Relaxed structures from a DFT study of Ti on Si's site in Si2N2O (Cmc21)

They can include metastable forms, forms that only their symmetry keeps from distorting, and reference structures, such as a clean host or a free molecule. Many lattices were held, and may come from another functional. Learned potentials proposed many of the starting structures, and made any amorphous part.

A supercell with the defect (64 N, 32 O, 63 Si and 1 Ti atoms, charge -2, net moment 2 μB), relaxed in HSE06:
160
Lattice="4.4423 8.2515 -9.7118 -4.4423 -8.2515 -9.7118 -13.327 -2.7505 0" pbc="T T T"
N -1.971 -0.67 -18.672
Si -11.762 -3.567 -16.988
Si -10.441 -0.821 -16.994
Si -7.307 -0.836 -17.003
Si -1.59 -0.814 -17.002
O -13.341 -3.88 -16.77
O -8.881 -1.174 -16.735
N -11.397 -2.045 -16.257
N -1.968 0.689 -16.253
N -6.382 -2.085 -16.244
N -2.494 -2.07 -16.247
N -6.91 0.646 -16.215
Si -10.484 -4.686 -14.55
Si -7.332 -4.666 -14.563
Si -11.772 -1.91 -14.581
Si -6.01 -1.929 -14.573
Si -2.857 -1.922 -14.574
Si -10.431 0.824 -14.559
Si -7.29 0.812 -14.565
Si -1.587 0.841 -14.586
O -0.019 1.193 -14.356
O -8.902 -4.332 -14.349
O -4.433 -1.625 -14.332
O -8.863 1.127 -14.291
N -10.775 -6.254 -13.893
N -11.43 -3.419 -13.864
N -6.395 -3.43 -13.813
N -2.459 -3.419 -13.814
N -10.836 -0.677 -13.814
N -6.911 -0.689 -13.795
N -1.953 -0.667 -13.825
N -6.397 2.077 -13.809
N -2.52 2.072 -13.825
Si -10.464 -6.336 -12.173
Si -11.734 -3.587 -12.153
Si -1.569 -0.81 -12.151
Si -2.894 1.922 -12.155
Si -1.569 4.652 -12.15
Si -7.319 -6.313 -12.119
Si -5.99 -3.579 -12.148
Si -2.834 -3.571 -12.142
Si -10.456 -0.84 -12.134
Si -7.293 -0.846 -12.127
Si -6.039 1.929 -12.142
Si 1.586 4.67 -12.144
O -8.876 -6.678 -11.915
O -4.41 -3.881 -11.938
O -13.334 -3.818 -11.915
O -8.871 -1.153 -11.913
O -4.466 1.63 -11.903
O 0.01 4.339 -11.925
N -10.828 -4.84 -11.614
N -15.273 -7.577 -11.375
N -11.375 -7.609 -11.413
N -6.871 -4.824 -11.369
N -11.384 -2.055 -11.384
N -6.337 -2.069 -11.376
N -2.44 -2.079 -11.38
N -10.806 0.691 -11.388
N -6.932 0.671 -11.38
N -2.021 0.665 -11.386
N -6.419 3.426 -11.372
N -2.495 3.416 -11.387
N 1.938 6.185 -11.386
Si -16.195 -10.171 -9.702
Si -11.723 -7.457 -9.719
Si -14.887 -7.417 -9.707
Si -6.022 -7.413 -9.71
Si -7.128 -4.579 -9.669
Ti -10.264 -4.486 -9.658
Si -11.86 -1.865 -9.715
Si -5.884 -1.908 -9.715
Si -2.789 -1.883 -9.706
Si -10.449 0.826 -9.708
Si -7.293 0.8 -9.706
Si -1.586 0.873 -9.731
Si -6.029 3.574 -9.707
Si -2.887 3.565 -9.716
Si -1.596 6.296 -9.718
Si 1.56 6.331 -9.715
O -0.078 1.436 -9.637
O -13.32 -7.135 -9.498
O -4.442 -7.116 -9.467
O -4.339 -1.43 -9.52
O -8.866 1.118 -9.459
O -4.457 3.921 -9.494
O -0.018 6.622 -9.475
O -8.486 -3.905 -9.266
N -11.453 -9.024 -8.979
N -6.909 -6.156 -8.957
N -5.988 -3.458 -8.979
N -10.864 -0.653 -8.952
N -6.892 -0.715 -8.97
N -6.386 2.061 -8.955
N -2.577 2.051 -8.954
N -6.941 4.821 -8.95
N -1.933 4.776 -8.962
N 1.968 4.835 -8.957
N -15.282 -8.922 -8.949
N -10.781 -6.365 -8.939
N -2.483 -3.41 -8.944
N -11.732 -3.283 -8.881
N -1.833 -0.657 -8.945
Si -10.472 -6.329 -7.326
Si -7.326 -6.297 -7.297
Si -5.903 -3.586 -7.274
Si -2.824 -3.564 -7.261
Si -11.829 -3.549 -7.263
Si -7.309 -0.864 -7.31
Si -10.469 -0.846 -7.292
Si -6.04 1.92 -7.273
Si -2.903 1.929 -7.275
Si -1.569 4.659 -7.287
Si 1.585 4.667 -7.288
Si -1.553 -0.799 -7.247
O -8.885 -1.165 -7.078
O -8.881 -6.584 -6.972
O -4.469 1.607 -7.01
O 0.009 4.343 -7.049
O -4.362 -3.923 -6.888
O -13.368 -3.88 -6.801
N -6.96 0.653 -6.563
N -15.207 -7.552 -6.529
N -10.886 -4.821 -6.538
N -6.88 -4.808 -6.542
N -11.371 -2.054 -6.477
N -6.359 -2.083 -6.544
N -2.512 -2.039 -6.531
N -10.818 0.68 -6.528
N -1.967 0.708 -6.515
N -6.413 3.431 -6.53
N -2.504 3.433 -6.526
Si -10.476 -4.673 -4.886
Si -7.318 -4.672 -4.886
Si -6.016 -1.944 -4.864
Si -2.87 -1.918 -4.854
Si -10.445 0.823 -4.858
Si -7.3 0.793 -4.884
Si -11.756 -1.916 -4.832
Si -1.583 0.846 -4.842
O -8.893 -4.349 -4.661
O -4.445 -1.623 -4.6
O -8.871 1.125 -4.622
O -0.008 1.151 -4.583
N -11.371 -3.426 -4.083
N -6.391 -3.45 -4.108
N -2.468 -3.422 -4.103
N -10.845 -0.665 -4.079
N -6.956 -0.721 -4.124
N -1.968 -0.665 -4.094
N -2.501 2.088 -4.088
Si -11.762 -3.576 -2.423
Si -10.455 -0.83 -2.417
Si -7.311 -0.846 -2.441
Si -1.586 -0.817 -2.426
O -13.338 -3.894 -2.191
O -8.888 -1.182 -2.201
N -11.383 -2.07 -1.662
N -6.393 -2.101 -1.685
N -1.944 0.686 -1.668

A supercell with the defect (64 N, 32 O, 63 Si and 1 Ti atoms, charge -2), relaxed in HSE06:
160
Lattice="4.4423 8.2515 -9.7118 -4.4423 -8.2515 -9.7118 -13.327 -2.7505 0" pbc="T T T"
N -1.957 -0.671 -18.663
Si -11.756 -3.573 -16.996
Si -10.462 -0.816 -17.001
Si -7.31 -0.838 -16.998
Si -1.577 -0.823 -16.994
O -13.33 -3.898 -16.765
O -8.889 -1.152 -16.77
N -11.381 -2.066 -16.244
N -6.398 -2.087 -16.241
N -2.5 -2.062 -16.241
N -6.907 0.642 -16.233
N -1.928 0.687 -16.236
Si -10.459 -4.677 -14.573
Si -7.308 -4.687 -14.577
Si -11.742 -1.915 -14.57
Si -6.022 -1.926 -14.571
Si -2.868 -1.924 -14.566
Si -7.296 0.833 -14.571
Si -1.565 0.827 -14.561
Si -10.451 0.852 -14.588
O -8.885 -4.361 -14.339
O -4.446 -1.607 -14.333
O 0.009 1.15 -14.324
O -8.874 1.154 -14.342
N -10.831 -6.192 -13.829
N -11.372 -3.427 -13.824
N -6.401 -3.431 -13.814
N -2.495 -3.43 -13.815
N -10.817 -0.663 -13.838
N -6.937 -0.684 -13.809
N -1.947 -0.68 -13.81
N -6.385 2.053 -13.774
N -2.487 2.067 -13.805
Si -10.444 -6.333 -12.157
Si -7.3 -6.329 -12.151
Si -10.459 -0.803 -12.164
Si -11.741 -3.568 -12.143
Si -6.023 -3.579 -12.143
Si -2.871 -3.571 -12.139
Si -7.311 -0.828 -12.14
Si -1.567 -0.827 -12.13
Si -6.012 1.919 -12.12
Si -2.86 1.919 -12.129
Si -1.572 4.675 -12.138
Si 1.58 4.689 -12.148
O -8.872 -6.665 -11.918
O -13.317 -3.903 -11.924
O -4.449 -3.886 -11.911
O -8.887 -1.132 -11.909
O -4.435 1.611 -11.875
O 0.004 4.371 -11.898
N -15.296 -7.575 -11.387
N -11.361 -7.573 -11.39
N -10.798 -4.823 -11.427
N -6.935 -4.822 -11.382
N -6.401 -2.075 -11.381
N -2.491 -2.068 -11.383
N -11.404 -2.026 -11.447
N -10.824 0.7 -11.393
N -6.926 0.669 -11.37
N -1.944 0.679 -11.382
N -6.399 3.43 -11.376
N -2.487 3.431 -11.38
N 1.952 6.192 -11.381
Si -11.764 -1.902 -9.755
Si -16.189 -10.174 -9.715
Si -14.914 -7.415 -9.716
Si -11.746 -7.416 -9.714
Si -6.012 -7.42 -9.712
Si -10.471 -4.657 -9.734
Si -7.313 -4.668 -9.711
Si -6.006 -1.92 -9.71
Si -2.843 -1.897 -9.691
Si -10.459 0.824 -9.712
Si -7.315 0.822 -9.706
Si -1.574 0.819 -9.69
Si -6.019 3.579 -9.711
Si -2.869 3.568 -9.705
Si -1.577 6.327 -9.712
Si 1.575 6.331 -9.714
O -13.329 -7.161 -9.533
O -4.438 -7.116 -9.47
O -8.883 -4.363 -9.481
O -4.438 -1.593 -9.49
O -8.884 1.157 -9.481
O -0.007 1.216 -9.519
O -4.446 3.904 -9.481
O -0.001 6.644 -9.482
N -11.422 -3.417 -9.129
N -15.284 -8.929 -8.958
N -11.372 -8.932 -8.957
N -10.821 -6.18 -8.961
N -6.913 -6.169 -8.953
N -6.389 -3.427 -8.952
N -2.532 -3.44 -8.974
N -10.835 -0.673 -8.973
N -6.938 -0.683 -8.952
N -6.404 2.075 -8.956
N -2.509 2.07 -8.953
N -6.934 4.824 -8.952
N -1.95 4.82 -8.958
N 1.954 4.83 -8.958
N -1.937 -0.663 -8.946
O -13.516 -4.99 -7.724
Ti -12.172 -3.841 -7.38
Si -10.44 -6.342 -7.272
Si -7.303 -6.331 -7.286
Si -6.009 -3.577 -7.279
Si -2.851 -3.541 -7.283
Si -1.294 -0.958 -7.275
Si -10.509 -0.872 -7.278
Si -7.339 -0.836 -7.285
Si -6.031 1.922 -7.285
Si -2.869 1.879 -7.272
Si -1.578 4.657 -7.285
Si 1.582 4.671 -7.285
O -8.859 -6.713 -7.088
O -8.904 -1.149 -7.063
O -4.467 1.625 -7.058
O 0.003 4.362 -7.053
O -4.438 -3.888 -7.039
N -15.282 -7.569 -6.537
N -10.8 -4.917 -6.455
N -6.943 -4.821 -6.522
N -6.402 -2.071 -6.524
N -2.502 -2.052 -6.518
N -11.446 -2.036 -6.536
N -10.811 0.696 -6.543
N -6.957 0.677 -6.534
N -2.003 0.652 -6.518
N -6.407 3.43 -6.529
N -2.503 3.424 -6.536
Si -11.78 -1.933 -4.906
Si -6.016 -1.924 -4.855
Si -2.871 -1.903 -4.875
Si -10.47 0.812 -4.865
Si -7.324 0.822 -4.861
Si -1.574 0.814 -4.894
Si -10.451 -4.688 -4.842
Si -7.316 -4.676 -4.846
O -8.875 -4.361 -4.556
O -4.452 -1.605 -4.595
O -8.893 1.142 -4.606
O -0.015 1.138 -4.551
N -11.379 -3.435 -4.099
N -6.385 -3.434 -4.099
N -2.491 -3.419 -4.103
N -10.853 -0.683 -4.101
N -6.945 -0.684 -4.103
N -1.964 -0.674 -4.087
N -2.482 2.074 -4.099
Si -11.754 -3.575 -2.439
Si -10.472 -0.824 -2.442
Si -7.318 -0.822 -2.429
Si -1.571 -0.818 -2.434
O -13.327 -3.893 -2.175
O -8.892 -1.134 -2.195
N -11.372 -2.074 -1.669
N -6.4 -2.071 -1.672
N -1.944 0.685 -1.666
